Relaxed structures: Fm-3m SrF2(110) on Pnma ScAlO3(001)

3 cells of SrF2(110) on 2 of ScAlO3(001), with [1-1-2] along [010]; the film is strained by +4.5% and +1.6% in the plane and −2.5% along its normal. The learned potential PET-MAD placed the film on the substrate, for up to three pairs of terminations. DFT then relaxed up to 6 Å on each side of the interface, with the rest of the substrate held and the rest of the film rigid, and the same atoms of each slab alone.

The interface (32 Al, 54 F, 96 O, 32 Sc and 27 Sr atoms), relaxed in r2SCAN+rVV10:
241
Lattice="0 7.1831 0 -10.4471 0 0 0 0 50.4" pbc="T T F"
O -9.596 3.776 6.845
O -4.373 3.776 6.845
O -9.599 7 6.845
O -4.376 7 6.845
O -8.007 1.795 7.147
O -2.783 1.795 7.147
Sc -5.337 5.388 7.522
Sc -0.114 5.388 7.522
Sc -10.104 1.795 7.576
Sc -4.88 1.795 7.576
Al -7.958 0.04 7.697
Al -2.734 0.04 7.697
Al -7.958 3.551 7.697
Al -2.734 3.551 7.697
O -7.473 5.387 7.715
O -2.249 5.387 7.715
O -6.29 0.437 8.588
O -1.067 0.437 8.588
O -6.289 3.155 8.587
O -1.066 3.155 8.587
O -8.821 0.362 9.278
O -3.597 0.362 9.278
O -8.818 3.233 9.28
O -3.594 3.233 9.28
O -10.2 5.387 9.519
O -4.976 5.387 9.519
Sc -7.463 1.796 9.983
Sc -2.239 1.796 9.983
Al -5.241 0.008 10.107
Al -0.017 0.008 10.107
Al -5.241 3.584 10.107
Al -0.018 3.584 10.107
Sc -8.224 5.386 10.289
Sc -3.001 5.386 10.289
O -5.457 1.796 10.712
O -0.234 1.796 10.712
O -6.808 4.054 11.076
O -1.584 4.054 11.076
O -6.808 6.722 11.075
O -1.584 6.722 11.075
O -9.431 4.051 11.652
O -4.208 4.051 11.652
O -9.432 6.725 11.651
O -4.208 6.725 11.651
O -8.06 1.796 12.002
O -2.837 1.796 12.002
Sc -5.588 5.387 12.483
Sc -0.365 5.387 12.483
Al -7.835 0 12.587
Al -2.612 0 12.587
Al -7.835 3.592 12.587
Al -2.612 3.592 12.587
Sc -10.082 1.796 12.691
Sc -4.859 1.796 12.691
O -7.61 5.387 13.172
O -2.387 5.387 13.172
O -6.241 0.435 13.528
O -1.018 0.435 13.528
O -6.241 3.157 13.528
O -1.018 3.157 13.528
O -8.853 0.435 14.109
O -3.63 0.435 14.109
O -8.853 3.157 14.109
O -3.63 3.157 14.109
O -10.222 5.387 14.465
O -4.999 5.387 14.465
Sc -7.47 1.796 14.946
Sc -2.247 1.796 14.946
Al -5.223 0 15.05
Al 0 0 15.05
Al -5.223 3.592 15.05
Al 0 3.592 15.05
Sc -8.2 5.387 15.154
Sc -2.977 5.387 15.154
O -5.449 1.796 15.635
O -0.225 1.796 15.635
O -6.817 4.026 15.991
O -1.594 4.026 15.991
O -6.817 6.748 15.991
O -1.594 6.748 15.991
O -9.429 4.026 16.572
O -4.206 4.026 16.572
O -9.429 6.748 16.572
O -4.206 6.748 16.572
O -8.06 1.796 16.928
O -2.837 1.796 16.928
Sc -5.588 5.387 17.409
Sc -0.365 5.387 17.409
Al -7.835 0 17.513
Al -2.612 0 17.513
Al -7.835 3.592 17.513
Al -2.612 3.592 17.513
Sc -10.082 1.796 17.617
Sc -4.859 1.796 17.617
O -7.61 5.387 18.098
O -2.387 5.387 18.098
O -6.241 0.435 18.454
O -1.018 0.435 18.454
O -6.241 3.157 18.454
O -1.018 3.157 18.454
O -8.853 0.435 19.035
O -3.63 0.435 19.035
O -8.853 3.157 19.035
O -3.63 3.157 19.035
O -10.222 5.387 19.39
O -4.999 5.387 19.39
Sc -7.47 1.796 19.872
Sc -2.247 1.796 19.872
Al -5.223 0 19.975
Al 0 0 19.975
Al -5.223 3.592 19.975
Al 0 3.592 19.975
Sc -8.2 5.387 20.079
Sc -2.977 5.387 20.079
O -5.449 1.796 20.561
O -0.225 1.796 20.561
O -6.842 4.033 20.873
O -1.596 4.037 20.92
O -6.838 6.746 20.872
O -1.592 6.73 20.913
O -9.433 4.007 21.519
O -4.182 4.045 21.496
O -9.431 6.749 21.522
O -4.174 6.722 21.494
O -8.063 1.797 21.878
O -2.865 1.786 21.858
Sc -5.587 5.391 22.332
Sc -0.385 5.363 22.293
Al -7.815 0.021 22.447
Sc -10.062 1.828 22.508
Sc -4.855 1.819 22.532
Al -7.827 3.583 22.458
Al -2.631 3.586 22.487
Al -2.617 7.182 22.451
O -7.6 5.399 22.997
O -2.346 5.39 23.078
O -6.128 0.309 23.178
O -6.164 3.301 23.183
O -0.999 0.447 23.273
O -0.996 3.177 23.282
O -3.656 3.099 24.014
O -8.822 0.405 24.071
O -3.588 0.375 24.099
O -8.843 3.18 24.061
O -10.174 5.364 24.428
O -4.874 5.384 24.552
Al -0.062 0.007 24.708
Al -5.338 0.049 24.765
Al -5.36 3.584 24.751
Al -0.144 3.573 24.803
Sc -2.275 1.74 25.048
Sc -8.097 5.42 24.951
Sc -2.742 5.534 25.121
Sc -7.567 1.841 25.306
O -5.531 1.83 25.303
O -0.131 1.826 25.47
O -6.891 3.958 25.726
O -6.84 6.895 25.702
O -1.709 3.865 25.776
O -1.43 6.899 25.816
F -3.107 1.421 26.854
F -9 5.794 27.006
F -3.774 5.699 27.117
F -8.026 1.735 27.272
Sr -10.24 0.825 27.699
Sr -6.507 5.534 27.656
Sr -3.066 3.474 27.906
F -5.365 3.653 28.321
F -1.061 2.515 28.729
F -0.578 6.74 29.549
F -5.751 6.944 29.487
Sr -3.176 6.953 29.542
Sr -6.649 2.125 29.575
F -7.695 4.526 29.587
F -9.115 2.012 29.708
F -3.98 1.993 29.743
Sr -10.165 4.346 29.662
F -2.279 4.7 29.794
F -4.116 5.721 31.549
F -7.5 0.834 31.599
Sr -10.15 0.857 31.594
F -2.247 0.856 31.589
F -0.581 3.237 31.643
F -5.787 3.312 31.584
Sr -3.17 3.282 31.63
F -9.277 5.665 31.588
Sr -6.659 5.679 31.581
F -9.248 2.093 33.584
Sr -6.656 2.075 33.584
F -4.064 2.059 33.584
Sr -10.138 4.469 33.584
F -7.547 4.454 33.584
F -2.284 4.487 33.584
F -0.582 6.848 33.584
F -5.766 6.881 33.584
Sr -3.173 6.863 33.584
Sr -10.138 0.877 35.574
F -7.547 0.862 35.574
F -2.284 0.895 35.574
F -5.766 3.29 35.574
Sr -3.173 3.272 35.574
F -0.582 3.256 35.574
F -9.248 5.684 35.574
Sr -6.656 5.666 35.574
F -4.064 5.651 35.574
F -9.248 2.093 37.565
Sr -6.656 2.075 37.564
F -4.064 2.059 37.565
Sr -10.138 4.469 37.564
F -7.547 4.454 37.565
F -2.284 4.487 37.565
F -0.582 6.848 37.565
F -5.766 6.881 37.565
Sr -3.173 6.863 37.564
Sr -10.14 0.878 39.528
Sr -3.175 3.273 39.528
Sr -6.657 5.667 39.528
F -7.545 0.865 39.567
F -2.283 0.894 39.567
F -5.765 3.288 39.567
F -0.58 3.26 39.567
F -9.248 5.683 39.567
F -4.062 5.654 39.567
F -9.244 2.097 41.519
F -4.067 2.053 41.52
F -7.55 4.447 41.52
F -2.279 4.491 41.519
F -0.585 6.842 41.52
F -5.761 6.886 41.519
Sr -6.656 2.074 41.622
Sr -10.138 4.469 41.622
Sr -3.173 6.863 41.622
Sr -10.137 0.876 43.37
Sr -3.172 3.27 43.37
Sr -6.655 5.665 43.37
F -7.615 0.778 43.495
F -2.209 0.975 43.5
F -0.651 3.172 43.495
F -5.692 3.37 43.5
F -4.133 5.566 43.495
F -9.174 5.764 43.5

The strained slab of Fm-3m SrF2(110) alone (54 F and 27 Sr atoms), relaxed in r2SCAN+rVV10:
81
Lattice="0 7.1831 0 -10.4471 0 0 0 0 30.24" pbc="T T F"
F -7.609 0.779 7.201
F -2.203 0.975 7.193
F -0.642 3.174 7.197
F -5.684 3.371 7.196
F -4.125 5.569 7.198
F -9.166 5.766 7.195
Sr -10.128 0.878 7.324
Sr -3.165 3.271 7.324
Sr -6.645 5.667 7.324
Sr -6.649 2.077 9.072
Sr -10.131 4.471 9.068
Sr -3.166 6.865 9.07
F -9.234 2.1 9.176
F -4.058 2.055 9.178
F -7.54 4.45 9.176
F -2.269 4.494 9.175
F -0.574 6.843 9.175
F -5.752 6.889 9.176
F -7.536 0.867 11.128
F -2.273 0.895 11.129
F -5.758 3.288 11.128
F -0.573 3.261 11.129
F -9.239 5.683 11.129
F -4.053 5.655 11.128
Sr -10.131 0.879 11.168
Sr -3.163 3.274 11.168
Sr -6.649 5.668 11.168
F -9.239 2.094 13.131
Sr -6.647 2.076 13.13
F -4.056 2.061 13.131
Sr -10.129 4.47 13.13
F -7.538 4.455 13.131
F -2.275 4.488 13.131
F -0.573 6.849 13.131
F -5.757 6.883 13.131
Sr -3.164 6.865 13.13
Sr -10.129 0.879 15.121
F -7.538 0.863 15.121
F -2.275 0.897 15.121
F -5.757 3.291 15.121
Sr -3.164 3.273 15.121
F -0.573 3.258 15.121
F -9.239 5.686 15.121
Sr -6.647 5.668 15.121
F -4.056 5.652 15.121
F -9.239 2.094 17.112
Sr -6.647 2.076 17.111
F -4.056 2.061 17.112
Sr -10.129 4.47 17.111
F -7.538 4.455 17.112
F -2.275 4.488 17.112
F -0.573 6.849 17.112
F -5.757 6.883 17.112
Sr -3.164 6.865 17.111
Sr -10.131 0.88 19.075
F -7.536 0.867 19.114
F -2.274 0.895 19.114
F -5.756 3.289 19.114
Sr -3.166 3.274 19.075
F -0.571 3.261 19.114
F -9.239 5.684 19.114
Sr -6.649 5.668 19.075
F -4.054 5.655 19.114
F -9.235 2.099 21.066
F -4.058 2.054 21.067
F -7.541 4.449 21.067
F -2.27 4.493 21.066
F -0.576 6.843 21.067
F -5.753 6.887 21.066
Sr -6.647 2.076 21.168
Sr -10.129 4.47 21.168
Sr -3.165 6.864 21.168
Sr -10.128 0.877 22.917
Sr -3.163 3.272 22.917
Sr -6.646 5.666 22.917
F -7.607 0.779 23.042
F -2.2 0.977 23.047
F -0.642 3.174 23.042
F -5.683 3.371 23.047
F -4.124 5.568 23.042
F -9.165 5.766 23.047
